Relaxed structures from a DFT study of CH3F adsorbed on Si-terminated tetragonal MoSi2(112)

They can include metastable forms and reference structures, such as a clean host or a free molecule. Learned potentials proposed many of the starting structures, and made any amorphous part.

A slab (CFH3Mo24Si60), relaxed in rev-vdW-DF2 with the first 48 atoms held:
89
Lattice="12.8556 0 0 -3.222 9.6417 0 0 0 25" pbc="T T F"
Si 3.178 3.18 6
Si 9.606 3.18 6
Si -0.039 6.394 6
Si 6.389 6.394 6
Si 3.172 9.608 6
Si 9.6 9.608 6
Si 5.609 2.397 6.673
Si 12.036 2.397 6.673
Si 2.392 5.611 6.673
Si 8.82 5.611 6.673
Si -0.825 8.825 6.673
Si 5.603 8.825 6.673
Mo 1.581 1.583 7.321
Mo 8.009 1.583 7.321
Mo 4.793 4.797 7.321
Mo 11.22 4.797 7.321
Mo 1.576 8.011 7.321
Mo 8.004 8.011 7.321
Si 3.982 0.769 7.968
Si 10.41 0.769 7.968
Si 0.765 3.983 7.968
Si 7.193 3.983 7.968
Si 3.977 7.197 7.968
Si 10.404 7.197 7.968
Si 3.196 3.199 8.641
Si 9.624 3.199 8.641
Si -0.02 6.413 8.641
Si 6.407 6.413 8.641
Si 3.191 9.627 8.641
Si 9.619 9.627 8.641
Mo 5.597 2.385 9.289
Mo 12.024 2.385 9.289
Mo 2.38 5.599 9.289
Mo 8.808 5.599 9.289
Mo -0.836 8.813 9.289
Mo 5.591 8.813 9.289
Si 1.57 1.571 9.937
Si 7.997 1.571 9.937
Si 4.781 4.785 9.937
Si 11.209 4.785 9.937
Si 1.564 7.999 9.937
Si 7.992 7.999 9.937
Si 4 0.787 10.609
Si 10.428 0.787 10.609
Si 0.784 4.001 10.609
Si 7.212 4.001 10.609
Si 3.995 7.215 10.609
Si 10.423 7.215 10.609
Mo 3.189 3.189 11.262
Mo 9.616 3.19 11.261
Mo -0.028 6.403 11.262
Mo 6.401 6.404 11.266
Mo 3.182 9.618 11.262
Mo 9.61 9.616 11.261
Si 2.391 5.617 11.85
Si 5.601 8.836 11.836
Si 5.609 2.402 11.852
Si 12.038 2.404 11.851
Si 8.821 5.615 11.852
Si -0.825 8.831 11.851
Si 1.59 1.571 12.733
Si 8.017 1.572 12.737
Si 4.802 4.785 12.728
Si 11.231 4.786 12.73
Si 1.586 8 12.731
Si 8.018 7.998 12.725
Mo 4.024 0.808 13.167
Mo 10.453 0.809 13.166
Mo 0.808 4.022 13.168
Mo 7.235 4.021 13.168
Mo -2.409 7.236 13.167
Mo 4.018 7.237 13.166
Si 3.22 3.154 13.858
Si 9.652 3.156 13.855
Si 0.005 6.367 13.859
Si 6.43 6.361 13.866
Si 3.215 9.581 13.862
Si 9.643 9.581 13.859
Si -0.611 2.306 14.33
Si 5.803 2.313 14.332
Si 2.602 5.524 14.326
Si 9.022 5.526 14.333
Si -0.616 8.735 14.329
Si 5.818 8.73 14.297
H 8.033 1.873 16.558
H 9.706 1.371 17.009
F 5.067 9.543 17.023
C 8.637 1.249 17.233
H 8.426 1.495 18.282

A slab (CFH3Mo24Si60), relaxed in rev-vdW-DF2 with the first 48 atoms held:
89
Lattice="12.8556 0 0 -3.222 9.6417 0 0 0 25" pbc="T T F"
Si 3.178 3.18 6
Si 9.606 3.18 6
Si -0.039 6.394 6
Si 6.389 6.394 6
Si 3.172 9.608 6
Si 9.6 9.608 6
Si 5.609 2.397 6.673
Si 12.036 2.397 6.673
Si 2.392 5.611 6.673
Si 8.82 5.611 6.673
Si -0.825 8.825 6.673
Si 5.603 8.825 6.673
Mo 1.581 1.583 7.321
Mo 8.009 1.583 7.321
Mo 4.793 4.797 7.321
Mo 11.22 4.797 7.321
Mo 1.576 8.011 7.321
Mo 8.004 8.011 7.321
Si 3.982 0.769 7.968
Si 10.41 0.769 7.968
Si 0.765 3.983 7.968
Si 7.193 3.983 7.968
Si 3.977 7.197 7.968
Si 10.404 7.197 7.968
Si 3.196 3.199 8.641
Si 9.624 3.199 8.641
Si -0.02 6.413 8.641
Si 6.407 6.413 8.641
Si 3.191 9.627 8.641
Si 9.619 9.627 8.641
Mo 5.597 2.385 9.289
Mo 12.024 2.385 9.289
Mo 2.38 5.599 9.289
Mo 8.808 5.599 9.289
Mo -0.836 8.813 9.289
Mo 5.591 8.813 9.289
Si 1.57 1.571 9.937
Si 7.997 1.571 9.937
Si 4.781 4.785 9.937
Si 11.209 4.785 9.937
Si 1.564 7.999 9.937
Si 7.992 7.999 9.937
Si 4 0.787 10.609
Si 10.428 0.787 10.609
Si 0.784 4.001 10.609
Si 7.212 4.001 10.609
Si 3.995 7.215 10.609
Si 10.423 7.215 10.609
Mo 3.189 3.189 11.262
Mo 9.617 3.189 11.264
Mo -0.028 6.402 11.261
Mo 6.4 6.403 11.264
Mo 3.184 9.617 11.262
Mo 9.611 9.617 11.261
Si 5.607 2.404 11.85
Si 8.819 5.62 11.836
Si 12.037 2.402 11.852
Si 2.392 5.617 11.852
Si -0.823 8.832 11.851
Si 5.603 8.831 11.851
Si 1.591 1.57 12.73
Si 8.02 1.57 12.727
Si 4.802 4.784 12.731
Si 11.235 4.783 12.728
Si 1.586 7.999 12.731
Si 8.013 7.999 12.73
Mo 4.024 0.808 13.168
Mo 10.453 0.807 13.168
Mo 0.808 4.022 13.168
Mo 7.236 4.022 13.167
Mo -2.408 7.236 13.166
Mo 4.019 7.236 13.167
Si 9.648 3.145 13.862
Si 3.222 3.15 13.859
Si 0.008 6.369 13.854
Si 6.43 6.362 13.864
Si 3.217 9.576 13.861
Si 9.644 9.576 13.859
Si -0.6 2.296 14.331
Si 5.832 2.297 14.324
Si 2.607 5.515 14.331
Si 9.042 5.508 14.295
Si -0.616 8.734 14.332
Si 5.821 8.726 14.328
H -1.188 4.671 16.522
F 9.709 4.932 17.04
H -1.655 6.324 17.079
C 11.067 5.245 17.242
H -1.528 4.971 18.273

A slab (CFH3Mo24Si60), relaxed in rev-vdW-DF2 with the first 48 atoms held:
89
Lattice="12.8556 0 0 -3.222 9.6417 0 0 0 25" pbc="T T F"
Si 3.178 3.18 6
Si 9.606 3.18 6
Si -0.039 6.394 6
Si 6.389 6.394 6
Si 3.172 9.608 6
Si 9.6 9.608 6
Si 5.609 2.397 6.673
Si 12.036 2.397 6.673
Si 2.392 5.611 6.673
Si 8.82 5.611 6.673
Si -0.825 8.825 6.673
Si 5.603 8.825 6.673
Mo 1.581 1.583 7.321
Mo 8.009 1.583 7.321
Mo 4.793 4.797 7.321
Mo 11.22 4.797 7.321
Mo 1.576 8.011 7.321
Mo 8.004 8.011 7.321
Si 3.982 0.769 7.968
Si 10.41 0.769 7.968
Si 0.765 3.983 7.968
Si 7.193 3.983 7.968
Si 3.977 7.197 7.968
Si 10.404 7.197 7.968
Si 3.196 3.199 8.641
Si 9.624 3.199 8.641
Si -0.02 6.413 8.641
Si 6.407 6.413 8.641
Si 3.191 9.627 8.641
Si 9.619 9.627 8.641
Mo 5.597 2.385 9.289
Mo 12.024 2.385 9.289
Mo 2.38 5.599 9.289
Mo 8.808 5.599 9.289
Mo -0.836 8.813 9.289
Mo 5.591 8.813 9.289
Si 1.57 1.571 9.937
Si 7.997 1.571 9.937
Si 4.781 4.785 9.937
Si 11.209 4.785 9.937
Si 1.564 7.999 9.937
Si 7.992 7.999 9.937
Si 4 0.787 10.609
Si 10.428 0.787 10.609
Si 0.784 4.001 10.609
Si 7.212 4.001 10.609
Si 3.995 7.215 10.609
Si 10.423 7.215 10.609
Mo 3.189 3.189 11.262
Mo 9.617 3.189 11.26
Mo -0.027 6.404 11.262
Mo 6.4 6.403 11.261
Mo 3.183 9.616 11.259
Mo 9.611 9.617 11.261
Si 5.609 2.404 11.848
Si 5.604 8.831 11.849
Si 12.037 2.403 11.852
Si 2.392 5.617 11.85
Si 8.82 5.617 11.853
Si -0.825 8.832 11.85
Si 1.591 1.572 12.732
Si 8.018 1.569 12.736
Si 4.803 4.785 12.731
Si 11.231 4.787 12.731
Si 1.587 7.999 12.729
Si 8.013 7.999 12.733
Mo 4.026 0.809 13.168
Mo 10.452 0.809 13.167
Mo 0.808 4.022 13.167
Mo 7.236 4.022 13.167
Mo -2.409 7.236 13.167
Mo 4.02 7.237 13.167
Si 3.221 3.152 13.86
Si 9.652 3.159 13.851
Si 0.005 6.366 13.859
Si 6.433 6.369 13.859
Si 3.216 9.578 13.857
Si 9.644 9.582 13.858
Si -0.612 2.308 14.332
Si 5.825 2.3 14.322
Si 2.604 5.518 14.327
Si 9.021 5.528 14.334
Si -0.611 8.731 14.326
Si 5.802 8.742 14.328
H 9.389 1.61 16.829
F 7.452 0.995 16.983
H 8.146 2.912 16.956
C 8.454 1.92 17.318
H 8.57 1.926 18.41

A slab (CFH3Mo24Si60), relaxed in rev-vdW-DF2 with the first 48 atoms held:
89
Lattice="12.8556 0 0 -3.222 9.6417 0 0 0 25" pbc="T T F"
Si 3.178 3.18 6
Si 9.606 3.18 6
Si -0.039 6.394 6
Si 6.389 6.394 6
Si 3.172 9.608 6
Si 9.6 9.608 6
Si 5.609 2.397 6.673
Si 12.036 2.397 6.673
Si 2.392 5.611 6.673
Si 8.82 5.611 6.673
Si -0.825 8.825 6.673
Si 5.603 8.825 6.673
Mo 1.581 1.583 7.321
Mo 8.009 1.583 7.321
Mo 4.793 4.797 7.321
Mo 11.22 4.797 7.321
Mo 1.576 8.011 7.321
Mo 8.004 8.011 7.321
Si 3.982 0.769 7.968
Si 10.41 0.769 7.968
Si 0.765 3.983 7.968
Si 7.193 3.983 7.968
Si 3.977 7.197 7.968
Si 10.404 7.197 7.968
Si 3.196 3.199 8.641
Si 9.624 3.199 8.641
Si -0.02 6.413 8.641
Si 6.407 6.413 8.641
Si 3.191 9.627 8.641
Si 9.619 9.627 8.641
Mo 5.597 2.385 9.289
Mo 12.024 2.385 9.289
Mo 2.38 5.599 9.289
Mo 8.808 5.599 9.289
Mo -0.836 8.813 9.289
Mo 5.591 8.813 9.289
Si 1.57 1.571 9.937
Si 7.997 1.571 9.937
Si 4.781 4.785 9.937
Si 11.209 4.785 9.937
Si 1.564 7.999 9.937
Si 7.992 7.999 9.937
Si 4 0.787 10.609
Si 10.428 0.787 10.609
Si 0.784 4.001 10.609
Si 7.212 4.001 10.609
Si 3.995 7.215 10.609
Si 10.423 7.215 10.609
Mo 3.188 3.189 11.261
Mo 9.617 3.19 11.262
Mo -0.028 6.403 11.264
Mo 6.4 6.403 11.262
Mo 3.183 9.616 11.261
Mo 9.611 9.617 11.264
Si 8.818 5.618 11.85
Si -0.826 8.834 11.836
Si 5.61 2.404 11.851
Si 12.036 2.403 11.851
Si 2.393 5.616 11.852
Si 5.603 8.831 11.852
Si 1.591 1.571 12.73
Si 8.019 1.571 12.731
Si 4.802 4.784 12.73
Si 11.231 4.784 12.727
Si 1.591 7.997 12.729
Si 8.013 7.998 12.731
Mo 4.025 0.808 13.166
Mo 10.452 0.808 13.167
Mo 0.808 4.021 13.168
Mo 7.235 4.021 13.168
Mo -2.408 7.236 13.167
Mo 4.019 7.236 13.168
Si 3.221 3.149 13.858
Si 9.65 3.149 13.861
Si 0.004 6.359 13.862
Si 6.433 6.365 13.859
Si 3.219 9.583 13.854
Si 9.641 9.577 13.864
Si -0.603 2.3 14.328
Si 5.815 2.308 14.333
Si 2.608 5.513 14.331
Si 9.041 5.512 14.324
Si -0.605 8.723 14.295
Si 5.817 8.73 14.331
H 2.047 7.875 16.554
F 0.078 8.132 17.036
H 1.554 9.542 17.043
C 1.43 8.469 17.245
H 1.68 8.236 18.288

A slab (CFH3Mo24Si60), relaxed in rev-vdW-DF2 with the first 48 atoms held:
89
Lattice="12.8556 0 0 -3.222 9.6417 0 0 0 25" pbc="T T F"
Si 3.178 3.18 6
Si 9.606 3.18 6
Si -0.039 6.394 6
Si 6.389 6.394 6
Si 3.172 9.608 6
Si 9.6 9.608 6
Si 5.609 2.397 6.673
Si 12.036 2.397 6.673
Si 2.392 5.611 6.673
Si 8.82 5.611 6.673
Si -0.825 8.825 6.673
Si 5.603 8.825 6.673
Mo 1.581 1.583 7.321
Mo 8.009 1.583 7.321
Mo 4.793 4.797 7.321
Mo 11.22 4.797 7.321
Mo 1.576 8.011 7.321
Mo 8.004 8.011 7.321
Si 3.982 0.769 7.968
Si 10.41 0.769 7.968
Si 0.765 3.983 7.968
Si 7.193 3.983 7.968
Si 3.977 7.197 7.968
Si 10.404 7.197 7.968
Si 3.196 3.199 8.641
Si 9.624 3.199 8.641
Si -0.02 6.413 8.641
Si 6.407 6.413 8.641
Si 3.191 9.627 8.641
Si 9.619 9.627 8.641
Mo 5.597 2.385 9.289
Mo 12.024 2.385 9.289
Mo 2.38 5.599 9.289
Mo 8.808 5.599 9.289
Mo -0.836 8.813 9.289
Mo 5.591 8.813 9.289
Si 1.57 1.571 9.937
Si 7.997 1.571 9.937
Si 4.781 4.785 9.937
Si 11.209 4.785 9.937
Si 1.564 7.999 9.937
Si 7.992 7.999 9.937
Si 4 0.787 10.609
Si 10.428 0.787 10.609
Si 0.784 4.001 10.609
Si 7.212 4.001 10.609
Si 3.995 7.215 10.609
Si 10.423 7.215 10.609
Mo 3.188 3.189 11.264
Mo 9.617 3.189 11.261
Mo -0.028 6.404 11.262
Mo 6.399 6.403 11.261
Mo 3.183 9.617 11.263
Mo 9.611 9.617 11.262
Si 5.608 2.405 11.836
Si 12.036 2.403 11.852
Si 2.391 5.617 11.851
Si 8.821 5.618 11.852
Si -0.827 8.832 11.85
Si 5.604 8.83 11.852
Si 1.59 1.571 12.731
Si 8.023 1.569 12.731
Si 4.802 4.785 12.73
Si 11.23 4.785 12.731
Si 1.587 7.998 12.727
Si 8.014 7.998 12.731
Mo 4.025 0.809 13.167
Mo 10.452 0.808 13.167
Mo 0.808 4.022 13.168
Mo 7.236 4.022 13.166
Mo -2.409 7.236 13.168
Mo 4.02 7.235 13.168
Si 3.218 3.15 13.864
Si 9.652 3.155 13.854
Si 0.006 6.363 13.86
Si 6.433 6.363 13.858
Si 3.215 9.575 13.861
Si 9.644 9.579 13.859
Si -0.606 2.302 14.331
Si 5.822 2.3 14.297
Si 2.607 5.516 14.328
Si 9.029 5.52 14.333
Si -0.603 8.726 14.324
Si 5.821 8.725 14.331
H 8.481 1.463 16.543
F 6.506 1.626 17.041
H 7.93 3.087 17.11
C 7.846 2.001 17.262
H 8.106 1.73 18.294
